Relaxed structures from a DFT study of Mo(CO)6 adsorbed on Mo(110) precovered with 11.4 O per nm²

They can include metastable forms and reference structures, such as a clean host or a free molecule. Learned potentials proposed many of the starting structures, and made any amorphous part.

A slab (C6Mo101O26), relaxed in rev-vdW-DF2 with the first 50 atoms held:
133
Lattice="13.6343 0 0 -4.5448 12.8545 0 0 0 27.5" pbc="T T F"
Mo 0 0 6
Mo 2.727 0 6
Mo 5.454 0 6
Mo 8.181 0 6
Mo 10.907 0 6
Mo -0.909 2.571 6
Mo 1.818 2.571 6
Mo 4.545 2.571 6
Mo 7.272 2.571 6
Mo 9.998 2.571 6
Mo -1.818 5.142 6
Mo 0.909 5.142 6
Mo 3.636 5.142 6
Mo 6.363 5.142 6
Mo 9.089 5.142 6
Mo -2.727 7.713 6
Mo 0 7.713 6
Mo 2.727 7.713 6
Mo 5.454 7.713 6
Mo 8.181 7.713 6
Mo -3.636 10.284 6
Mo -0.909 10.284 6
Mo 1.818 10.284 6
Mo 4.545 10.284 6
Mo 7.272 10.284 6
Mo 0.909 1.286 8.226
Mo 3.636 1.286 8.226
Mo 6.363 1.286 8.226
Mo 9.089 1.286 8.226
Mo 11.816 1.286 8.226
Mo 0 3.856 8.226
Mo 2.727 3.856 8.226
Mo 5.454 3.856 8.226
Mo 8.181 3.856 8.226
Mo 10.907 3.856 8.226
Mo -0.909 6.427 8.226
Mo 1.818 6.427 8.226
Mo 4.545 6.427 8.226
Mo 7.272 6.427 8.226
Mo 9.999 6.427 8.226
Mo -1.818 8.998 8.226
Mo 0.909 8.998 8.226
Mo 3.636 8.998 8.226
Mo 6.363 8.998 8.226
Mo 9.089 8.998 8.226
Mo -2.727 11.569 8.226
Mo 0 11.569 8.226
Mo 2.727 11.569 8.226
Mo 5.454 11.569 8.226
Mo 8.181 11.569 8.226
Mo 5.353 -0.001 10.438
Mo 10.805 0.01 10.441
Mo 4.482 2.583 10.448
Mo 3.699 5.162 10.419
Mo -2.718 7.726 10.434
Mo 2.748 7.713 10.444
Mo 8.2 7.73 10.44
Mo -0.962 10.29 10.448
Mo 4.505 10.294 10.446
Mo 7.229 10.291 10.446
Mo 3.523 12.851 10.433
Mo 2.626 0.017 10.485
Mo 13.536 0.012 10.455
Mo 1.772 2.589 10.536
Mo 7.201 2.592 10.475
Mo 9.949 2.604 10.485
Mo 12.705 2.597 10.47
Mo -1.775 5.138 10.466
Mo 0.976 5.147 10.462
Mo 6.414 5.138 10.457
Mo 9.119 5.132 10.499
Mo 0.024 7.709 10.452
Mo 5.466 7.729 10.459
Mo 1.775 10.27 10.462
Mo 9.956 10.294 10.456
Mo 8.646 1.25 12.625
Mo 5.905 1.259 12.648
Mo 11.387 1.254 12.647
Mo -0.851 6.553 12.619
Mo 4.689 6.559 12.638
Mo 0.434 1.273 12.724
Mo 3.166 3.997 12.682
Mo 10.106 6.549 12.663
Mo 7.379 6.562 12.656
Mo -1.892 9.075 12.693
Mo 0.85 9.075 12.664
Mo 3.584 9.112 12.681
Mo 6.307 9.113 12.695
Mo 9.018 9.09 12.7
Mo -2.966 11.602 12.709
Mo -0.211 11.575 12.698
Mo 2.51 11.611 12.713
Mo 5.234 11.616 12.704
Mo 7.953 11.617 12.704
Mo 3.221 1.212 12.773
Mo 5.843 3.936 12.783
Mo 11.285 3.889 12.801
Mo 0.294 4.119 12.837
Mo 2.024 6.486 12.759
Mo 8.596 3.866 12.949
O 7.267 2.449 13.695
O 9.961 2.454 13.704
O 4.537 2.638 13.668
O 12.634 2.635 13.712
C 1.762 2.938 13.813
O 6.039 7.447 13.848
O 10.023 4.938 13.901
O 7.194 4.951 13.862
O -2.126 7.406 13.874
O 8.777 7.439 13.871
O 3.389 7.481 13.866
O -0.462 9.938 13.881
O -3.214 9.969 13.905
O 2.227 9.964 13.886
O 4.963 9.996 13.904
O 7.687 9.993 13.907
O -1.526 12.43 13.916
O -4.332 12.485 13.916
O 1.162 12.536 13.895
O 3.878 12.542 13.892
O 6.606 12.548 13.905
C 0.521 5.853 14.183
O 0.523 7.216 14.157
O 1.806 1.68 14.254
C 3.679 5.135 15.309
Mo 1.732 4.552 15.359
O 4.763 5.416 15.615
C -0.009 3.813 16.243
C 2.576 3.15 16.607
O -0.894 3.405 16.843
C 1.673 6.029 16.756
O 3.018 2.349 17.298
O 1.633 6.907 17.493

A slab (C6Mo101O26), relaxed in rev-vdW-DF2 with the first 50 atoms held:
133
Lattice="13.6343 0 0 -4.5448 12.8545 0 0 0 27.5" pbc="T T F"
Mo 0 0 6
Mo 2.727 0 6
Mo 5.454 0 6
Mo 8.181 0 6
Mo 10.907 0 6
Mo -0.909 2.571 6
Mo 1.818 2.571 6
Mo 4.545 2.571 6
Mo 7.272 2.571 6
Mo 9.998 2.571 6
Mo -1.818 5.142 6
Mo 0.909 5.142 6
Mo 3.636 5.142 6
Mo 6.363 5.142 6
Mo 9.089 5.142 6
Mo -2.727 7.713 6
Mo 0 7.713 6
Mo 2.727 7.713 6
Mo 5.454 7.713 6
Mo 8.181 7.713 6
Mo -3.636 10.284 6
Mo -0.909 10.284 6
Mo 1.818 10.284 6
Mo 4.545 10.284 6
Mo 7.272 10.284 6
Mo 0.909 1.286 8.226
Mo 3.636 1.286 8.226
Mo 6.363 1.286 8.226
Mo 9.089 1.286 8.226
Mo 11.816 1.286 8.226
Mo 0 3.856 8.226
Mo 2.727 3.856 8.226
Mo 5.454 3.856 8.226
Mo 8.181 3.856 8.226
Mo 10.907 3.856 8.226
Mo -0.909 6.427 8.226
Mo 1.818 6.427 8.226
Mo 4.545 6.427 8.226
Mo 7.272 6.427 8.226
Mo 9.999 6.427 8.226
Mo -1.818 8.998 8.226
Mo 0.909 8.998 8.226
Mo 3.636 8.998 8.226
Mo 6.363 8.998 8.226
Mo 9.089 8.998 8.226
Mo -2.727 11.569 8.226
Mo 0 11.569 8.226
Mo 2.727 11.569 8.226
Mo 5.454 11.569 8.226
Mo 8.181 11.569 8.226
Mo 5.447 0.039 10.442
Mo 2.691 0.084 10.432
Mo 10.02 2.506 10.447
Mo 4.519 2.611 10.447
Mo 6.356 5.124 10.447
Mo 2.707 7.748 10.448
Mo 5.445 7.683 10.437
Mo -0.034 7.808 10.443
Mo 4.544 10.265 10.443
Mo -0.938 10.386 10.439
Mo 6.362 12.794 10.425
Mo 13.594 0.057 10.467
Mo 7.271 2.564 10.452
Mo 12.7 2.601 10.527
Mo 1.764 2.656 10.486
Mo 9.098 5.106 10.455
Mo 0.865 5.224 10.462
Mo 3.607 5.177 10.455
Mo 11.791 5.157 10.458
Mo 8.203 7.684 10.51
Mo 10.864 7.75 10.479
Mo 7.287 10.239 10.452
Mo 1.809 10.323 10.468
Mo 9.953 10.334 10.48
Mo 3.631 12.837 10.459
Mo 8.105 3.723 12.635
Mo -1.018 6.828 12.643
Mo -1.918 9.423 12.629
Mo -2.852 11.993 12.648
Mo 9.037 1.246 12.706
Mo 6.257 1.303 12.674
Mo 3.551 1.468 12.685
Mo 10.825 3.574 12.737
Mo 5.346 3.9 12.696
Mo 2.617 4.058 12.709
Mo 7.207 6.278 12.68
Mo 4.442 6.459 12.701
Mo 1.701 6.621 12.707
Mo 6.268 8.848 12.652
Mo 3.521 9.009 12.694
Mo 0.803 9.184 12.726
Mo 5.381 11.374 12.665
Mo 2.62 11.592 12.678
Mo -0.098 11.76 12.712
Mo 11.774 0.759 12.763
Mo 0.828 1.68 12.78
Mo -0.139 4.29 12.75
Mo 10.079 6.052 12.762
Mo 8.269 11.155 12.782
Mo 9.217 8.593 12.963
C 12.376 2.497 13.747
O 11.769 5.219 13.721
O -2.628 7.773 13.682
O -3.511 10.314 13.708
O 9.036 12.818 13.7
O 7.687 2.137 13.86
O 4.979 2.264 13.881
O 2.311 2.424 13.91
O 6.839 4.657 13.864
O 4.069 4.845 13.909
O 1.332 5.054 13.923
O 8.685 6.898 13.92
O 5.916 7.242 13.875
O 3.147 7.416 13.908
O 0.373 7.582 13.906
O 7.73 9.565 13.868
O 5.008 9.824 13.869
O 2.255 10.006 13.902
O -0.525 10.15 13.904
O 1.376 12.541 13.9
O -1.422 12.705 13.887
C 10.142 0.193 14.155
O 4.389 12.418 14.202
O -0.075 2.825 14.276
Mo 10.762 1.952 15.237
C 9.642 3.699 15.257
O 9.085 4.591 15.746
C 11.948 0.545 16.176
C 9.287 1.421 16.526
C 11.777 3.122 16.582
O 8.04 12.663 16.778
O 8.419 1.12 17.213
O -1.251 3.744 17.33

A slab (C6Mo101O26), relaxed in rev-vdW-DF2 with the first 50 atoms held:
133
Lattice="13.6343 0 0 -4.5448 12.8545 0 0 0 27.5" pbc="T T F"
Mo 0 0 6
Mo 2.727 0 6
Mo 5.454 0 6
Mo 8.181 0 6
Mo 10.907 0 6
Mo -0.909 2.571 6
Mo 1.818 2.571 6
Mo 4.545 2.571 6
Mo 7.272 2.571 6
Mo 9.998 2.571 6
Mo -1.818 5.142 6
Mo 0.909 5.142 6
Mo 3.636 5.142 6
Mo 6.363 5.142 6
Mo 9.089 5.142 6
Mo -2.727 7.713 6
Mo 0 7.713 6
Mo 2.727 7.713 6
Mo 5.454 7.713 6
Mo 8.181 7.713 6
Mo -3.636 10.284 6
Mo -0.909 10.284 6
Mo 1.818 10.284 6
Mo 4.545 10.284 6
Mo 7.272 10.284 6
Mo 0.909 1.286 8.226
Mo 3.636 1.286 8.226
Mo 6.363 1.286 8.226
Mo 9.089 1.286 8.226
Mo 11.816 1.286 8.226
Mo 0 3.856 8.226
Mo 2.727 3.856 8.226
Mo 5.454 3.856 8.226
Mo 8.181 3.856 8.226
Mo 10.907 3.856 8.226
Mo -0.909 6.427 8.226
Mo 1.818 6.427 8.226
Mo 4.545 6.427 8.226
Mo 7.272 6.427 8.226
Mo 9.999 6.427 8.226
Mo -1.818 8.998 8.226
Mo 0.909 8.998 8.226
Mo 3.636 8.998 8.226
Mo 6.363 8.998 8.226
Mo 9.089 8.998 8.226
Mo -2.727 11.569 8.226
Mo 0 11.569 8.226
Mo 2.727 11.569 8.226
Mo 5.454 11.569 8.226
Mo 8.181 11.569 8.226
Mo 5.439 0.013 10.441
Mo 7.266 2.512 10.403
Mo 10.023 2.483 10.398
Mo 4.532 2.586 10.441
Mo -1.777 5.108 10.422
Mo 9.118 5.059 10.442
Mo 0.895 5.211 10.433
Mo 2.752 7.738 10.433
Mo 1.83 10.307 10.445
Mo 3.645 12.809 10.428
Mo 6.394 12.761 10.45
Mo 2.681 0.039 10.518
Mo 12.736 2.53 10.453
Mo 1.79 2.634 10.469
Mo 6.407 5.088 10.493
Mo 3.658 5.158 10.46
Mo 8.211 7.609 10.46
Mo -2.698 7.662 10.452
Mo 5.498 7.664 10.461
Mo -0.015 7.77 10.496
Mo -3.608 10.249 10.475
Mo 7.304 10.21 10.456
Mo -0.932 10.319 10.494
Mo 4.581 10.26 10.474
Mo -4.509 12.832 10.48
Mo 9.176 1.098 12.636
Mo 11.01 3.653 12.595
Mo 2.792 4.027 12.642
Mo 10.117 6.088 12.646
Mo 9.215 8.656 12.596
Mo 11.857 1.007 12.671
Mo 6.423 1.221 12.67
Mo 3.674 1.468 12.696
Mo 8.263 3.545 12.65
Mo 5.569 3.809 12.697
Mo 4.719 6.38 12.718
Mo 1.933 6.585 12.653
Mo 6.502 8.786 12.704
Mo 3.761 8.937 12.692
Mo 1.02 9.166 12.671
Mo 8.218 11.26 12.664
Mo 2.832 11.528 12.688
Mo 0.072 11.734 12.68
Mo 0.852 1.774 12.794
Mo -0.04 4.397 12.751
Mo 5.554 11.377 12.807
Mo 7.461 6.225 12.878
Mo -0.968 6.97 12.915
Mo -1.937 9.53 12.928
Mo -2.887 12.095 13.009
O 13.482 0.039 13.706
O -1.828 5.295 13.651
O 10.855 7.782 13.659
O 9.891 10.338 13.702
C 12.527 2.67 13.788
O 3.202 5.602 13.847
O 7.713 0.299 13.87
O 4.974 0.501 13.885
O 6.823 2.837 13.892
O 4.048 3.097 13.87
O 0.494 6.005 13.909
O 7.834 7.88 13.918
O 5.059 7.988 13.911
O 2.299 8.191 13.87
O -0.454 8.599 13.935
O 6.897 10.355 13.902
O 4.069 10.495 13.902
O 1.366 10.781 13.876
O 2.226 0.902 13.983
O 5.986 5.402 13.956
O -1.399 11.166 13.951
C 9.329 4.363 14.159
O 0.05 2.954 14.405
C 10.223 0.545 14.478
O 9.095 5.611 14.51
O 5.606 12.263 14.924
Mo 10.485 2.575 14.983
C 11.716 1.55 16.235
C 8.837 2.299 16.156
C 11.082 4.133 16.182
O 7.919 2.109 16.812
O 12.423 0.98 16.933
O 11.416 4.981 16.874

A slab (C6Mo101O26), relaxed in rev-vdW-DF2 with the first 50 atoms held:
133
Lattice="13.6343 0 0 -4.5448 12.8545 0 0 0 27.5" pbc="T T F"
Mo 0 0 6
Mo 2.727 0 6
Mo 5.454 0 6
Mo 8.181 0 6
Mo 10.907 0 6
Mo -0.909 2.571 6
Mo 1.818 2.571 6
Mo 4.545 2.571 6
Mo 7.272 2.571 6
Mo 9.998 2.571 6
Mo -1.818 5.142 6
Mo 0.909 5.142 6
Mo 3.636 5.142 6
Mo 6.363 5.142 6
Mo 9.089 5.142 6
Mo -2.727 7.713 6
Mo 0 7.713 6
Mo 2.727 7.713 6
Mo 5.454 7.713 6
Mo 8.181 7.713 6
Mo -3.636 10.284 6
Mo -0.909 10.284 6
Mo 1.818 10.284 6
Mo 4.545 10.284 6
Mo 7.272 10.284 6
Mo 0.909 1.286 8.226
Mo 3.636 1.286 8.226
Mo 6.363 1.286 8.226
Mo 9.089 1.286 8.226
Mo 11.816 1.286 8.226
Mo 0 3.856 8.226
Mo 2.727 3.856 8.226
Mo 5.454 3.856 8.226
Mo 8.181 3.856 8.226
Mo 10.907 3.856 8.226
Mo -0.909 6.427 8.226
Mo 1.818 6.427 8.226
Mo 4.545 6.427 8.226
Mo 7.272 6.427 8.226
Mo 9.999 6.427 8.226
Mo -1.818 8.998 8.226
Mo 0.909 8.998 8.226
Mo 3.636 8.998 8.226
Mo 6.363 8.998 8.226
Mo 9.089 8.998 8.226
Mo -2.727 11.569 8.226
Mo 0 11.569 8.226
Mo 2.727 11.569 8.226
Mo 5.454 11.569 8.226
Mo 8.181 11.569 8.226
Mo 2.723 0.047 10.43
Mo 1.818 2.614 10.443
Mo -1.795 5.131 10.437
Mo -0.007 7.754 10.43
Mo -3.59 10.257 10.447
Mo -0.915 10.33 10.43
Mo -4.487 12.813 10.434
Mo 5.451 0.002 10.483
Mo 7.284 2.528 10.464
Mo 10.035 2.484 10.454
Mo -0.859 2.55 10.484
Mo 4.549 2.585 10.471
Mo 6.375 5.106 10.467
Mo 9.12 5.06 10.457
Mo 0.894 5.171 10.472
Mo 3.635 5.159 10.463
Mo 8.223 7.627 10.47
Mo -2.686 7.695 10.454
Mo 2.719 7.713 10.482
Mo 5.474 7.676 10.469
Mo 4.567 10.243 10.472
Mo 7.316 10.204 10.464
Mo 1.815 10.285 10.479
Mo 3.656 12.811 10.467
Mo 6.428 12.775 10.476
Mo 12.015 0.961 12.636
Mo 3.694 1.422 12.648
Mo 9.207 1.085 12.717
Mo 6.471 1.262 12.728
Mo 1.023 1.524 12.703
Mo 10.958 3.447 12.675
Mo 8.269 3.659 12.721
Mo 5.537 3.837 12.728
Mo 2.76 4.022 12.692
Mo -0.083 4.08 12.688
Mo 10.106 5.999 12.684
Mo 7.387 6.234 12.727
Mo 4.63 6.401 12.724
Mo 1.811 6.602 12.674
Mo -0.915 6.672 12.659
Mo 9.228 8.571 12.694
Mo 6.491 8.811 12.725
Mo 3.738 8.985 12.716
Mo -1.801 9.247 12.654
Mo 0.894 9.169 12.668
Mo 8.337 11.133 12.664
Mo 5.6 11.401 12.733
Mo 2.84 11.551 12.719
Mo 0.004 11.722 12.667
Mo -2.715 11.832 12.665
O -1.688 4.994 13.649
O -2.586 7.613 13.645
O -3.504 10.203 13.637
O -4.489 12.842 13.626
O 1.238 3.153 13.84
O 10.617 0.19 13.87
O 7.762 0.312 13.931
O 4.955 0.448 13.865
O 9.617 2.703 13.923
O 6.832 2.878 13.933
O 4.041 3.001 13.869
O 8.71 5.272 13.924
O 5.922 5.454 13.923
O 3.098 5.654 13.884
O 7.825 7.851 13.924
O 5.026 8.035 13.913
O 2.202 8.204 13.852
O 6.925 10.431 13.921
O 4.141 10.604 13.914
O 1.311 10.758 13.854
O 9.065 11.223 16.27
O 6.26 7.517 16.589
O 4.554 11.949 16.551
C 8.208 10.859 16.951
C 6.412 8.516 17.133
C 5.327 11.317 17.117
Mo 6.715 10.252 18.217
C 8.098 9.243 19.35
C 7.037 11.925 19.361
C 5.218 9.668 19.507
O 11.77 0.003 20.008
O 8.878 8.685 19.986
O 4.383 9.346 20.228

A slab (Mo100O20), relaxed in rev-vdW-DF2 with the first 50 atoms held:
120
Lattice="13.6343 0 0 -4.5448 12.8545 0 0 0 27.5" pbc="T T F"
Mo 0 0 6
Mo 2.727 0 6
Mo 5.454 0 6
Mo 8.181 0 6
Mo 10.907 0 6
Mo -0.909 2.571 6
Mo 1.818 2.571 6
Mo 4.545 2.571 6
Mo 7.272 2.571 6
Mo 9.998 2.571 6
Mo -1.818 5.142 6
Mo 0.909 5.142 6
Mo 3.636 5.142 6
Mo 6.363 5.142 6
Mo 9.089 5.142 6
Mo -2.727 7.713 6
Mo 0 7.713 6
Mo 2.727 7.713 6
Mo 5.454 7.713 6
Mo 8.181 7.713 6
Mo -3.636 10.284 6
Mo -0.909 10.284 6
Mo 1.818 10.284 6
Mo 4.545 10.284 6
Mo 7.272 10.284 6
Mo 0.909 1.286 8.226
Mo 3.636 1.286 8.226
Mo 6.363 1.286 8.226
Mo 9.089 1.286 8.226
Mo 11.816 1.286 8.226
Mo 0 3.856 8.226
Mo 2.727 3.856 8.226
Mo 5.454 3.856 8.226
Mo 8.181 3.856 8.226
Mo 10.907 3.856 8.226
Mo -0.909 6.427 8.226
Mo 1.818 6.427 8.226
Mo 4.545 6.427 8.226
Mo 7.272 6.427 8.226
Mo 9.999 6.427 8.226
Mo -1.818 8.998 8.226
Mo 0.909 8.998 8.226
Mo 3.636 8.998 8.226
Mo 6.363 8.998 8.226
Mo 9.089 8.998 8.226
Mo -2.727 11.569 8.226
Mo 0 11.569 8.226
Mo 2.727 11.569 8.226
Mo 5.454 11.569 8.226
Mo 8.181 11.569 8.226
Mo 4.505 2.566 10.411
Mo 12.685 2.606 10.444
Mo 0.956 5.157 10.394
Mo -2.724 7.733 10.442
Mo 0.006 7.714 10.449
Mo 0.813 12.847 10.447
Mo 3.535 12.851 10.44
Mo 2.638 0.002 10.466
Mo 10.822 0.011 10.453
Mo 13.554 0.031 10.467
Mo 1.795 2.601 10.465
Mo 7.215 2.6 10.479
Mo 9.948 2.614 10.484
Mo 3.686 5.135 10.456
Mo 6.403 5.139 10.471
Mo 9.122 5.138 10.525
Mo -1.777 5.158 10.492
Mo 2.735 7.703 10.461
Mo 5.46 7.718 10.478
Mo 8.199 7.73 10.451
Mo -0.957 10.288 10.458
Mo 1.776 10.272 10.464
Mo 4.511 10.283 10.467
Mo 7.241 10.294 10.47
Mo 9.964 10.297 10.462
Mo 8.66 1.241 12.639
Mo 0.576 1.345 12.629
Mo 11.4 1.256 12.636
Mo 2.916 3.896 12.566
Mo 0.235 4.024 12.636
Mo -0.748 6.477 12.573
Mo 1.924 6.508 12.643
Mo 0.885 9.102 12.65
Mo 3.251 1.235 12.697
Mo 5.915 1.277 12.652
Mo 4.629 6.513 12.663
Mo 10.114 6.534 12.686
Mo 7.367 6.562 12.668
Mo -1.825 9.036 12.717
Mo 3.595 9.096 12.71
Mo 6.317 9.097 12.724
Mo 9.05 9.081 12.717
Mo -2.932 11.599 12.711
Mo -0.2 11.609 12.713
Mo 2.523 11.632 12.713
Mo 5.261 11.616 12.723
Mo 8.002 11.626 12.735
Mo 11.277 3.893 12.804
Mo 5.772 3.97 12.805
Mo 8.568 3.859 12.973
O 4.38 2.725 13.619
O 7.26 2.432 13.717
O 9.971 2.452 13.708
O -0.875 2.618 13.653
O 3.236 7.402 13.849
O 7.143 4.943 13.867
O 10.004 4.928 13.92
O -2.004 7.333 13.852
O 5.981 7.403 13.86
O 8.784 7.428 13.887
O -0.418 9.95 13.891
O -3.168 9.962 13.91
O 2.245 9.971 13.891
O 4.978 9.991 13.926
O 7.714 9.992 13.92
O 3.906 12.533 13.909
O -4.245 12.629 13.87
O -1.543 12.565 13.913
O 1.18 12.552 13.901
O 6.649 12.552 13.913
